Relaxed structures from a DFT study of the aqueous oxidation of the Ge-Si bond of GeH(SiH3)F-SiH3 (a cluster model of SiGe) by H2O2; 3 further explicit waters, multistep oxidation

They can include metastable forms and fragments. Learned potentials proposed many of the starting structures.

The reactants' complex (1 F, 1 Ge, 15 H, 5 O and 2 Si atoms, singlet), relaxed in B3LYP-D4 in a continuum of water:
24
pbc="F F F"
F 1.963 3.084 -1.323
Ge 0.671 1.795 -0.987
Si -0.714 1.939 -2.934
Si 2.034 -0.151 -0.665
O -1.32 0.079 -0.551
O -2.2 0.503 0.504
O -0.476 0.535 2.555
O 0.385 -2.107 2.447
O -0.966 -2.478 0.057
H 0.062 2.393 0.293
H -2.084 2.372 -2.563
H -0.137 2.928 -3.883
H -0.777 0.617 -3.605
H 2.094 -0.521 0.771
H 1.483 -1.289 -1.441
H 3.408 0.144 -1.147
H -1.202 -0.902 -0.37
H -1.581 0.567 1.289
H -0.113 -0.381 2.564
H 0.267 1.097 2.284
H 1.346 -2.189 2.332
H 0.171 -2.667 3.21
H -1.806 -2.929 0.232
H -0.507 -2.437 0.929

The products' complex (1 F, 1 Ge, 15 H, 5 O and 2 Si atoms, singlet), relaxed in B3LYP-D4 in a continuum of water:
24
pbc="F F F"
F 2.058 2.836 -0.41
Ge 0.459 2.082 0.085
Si 0.979 1.128 2.211
Si -0.73 0.471 -2.379
O 0.419 0.855 -1.254
O -1.847 -1.575 1.119
O -1.776 1.067 0.59
O 2.267 -1.106 -0.66
O 0.452 -2.863 0.397
H -0.479 3.25 -0.228
H 2.398 1.4 2.542
H 0.737 -0.329 2.14
H 0.092 1.753 3.222
H -0.019 0.108 -3.629
H -1.619 1.631 -2.634
H -1.54 -0.688 -1.938
H 1.676 -0.38 -0.965
H -2.557 -1.991 0.608
H -1.817 0.096 0.805
H -2.279 1.515 1.287
H 2.738 -1.403 -1.453
H 1.125 -2.268 -0.02
H 0.279 -3.55 -0.264
H -1.017 -2.036 0.829

An intermediate (1 F, 1 Ge, 15 H, 5 O and 2 Si atoms, singlet), relaxed in B3LYP-D4 in a continuum of water:
24
pbc="F F F"
F -0.868 -0.299 -2.459
Ge -2.141 0.148 -1.096
Si -3.569 -1.802 -1.404
Si -0.615 0.71 1.022
O 0.371 0.392 3.516
O 0.566 1.195 2.319
O 2.923 0.696 -0.947
O 3.067 0.755 1.543
O 1.473 -1.214 -1.676
H -2.919 1.222 -1.957
H -2.907 -3.039 -0.896
H -4.841 -1.653 -0.638
H -3.941 -2.069 -2.825
H -0.229 -0.722 0.988
H 0.055 1.7 0.139
H -1.844 1.059 1.774
H 2.295 -0.103 -1.237
H -0.039 1.03 4.126
H 2.505 1.521 -1.251
H 2.988 0.74 0.113
H 3.639 1.475 1.854
H 2.15 0.956 1.892
H 0.583 -0.89 -1.971
H 1.298 -1.81 -0.93

An intermediate (1 F, 1 Ge, 15 H, 5 O and 2 Si atoms, singlet), relaxed in B3LYP-D4 in a continuum of water:
24
pbc="F F F"
F -0.577 0.879 -2.294
Ge 0.713 -0.446 -1.611
Si 0.91 -1.605 -3.763
Si 1.253 -1.263 3.149
O -0.541 -1.053 1.35
O 0.299 -0.227 2.198
O -1.489 2.201 -0.368
O -2.809 0.517 1.039
O 0.556 2.341 1.163
H 1.967 0.509 -1.874
H 1.079 -0.72 -4.957
H 2.086 -2.529 -3.756
H -0.277 -2.464 -4.06
H 2.019 -0.304 3.973
H 2.126 -2.077 2.277
H 0.373 -2.125 3.965
H -1.162 1.695 -1.19
H -0.117 -0.927 0.431
H -2.091 1.549 0.155
H -0.655 2.324 0.227
H -2.091 -0.14 1.2
H -3.502 0.035 0.56
H 1.372 2.395 0.639
H 0.556 1.435 1.547
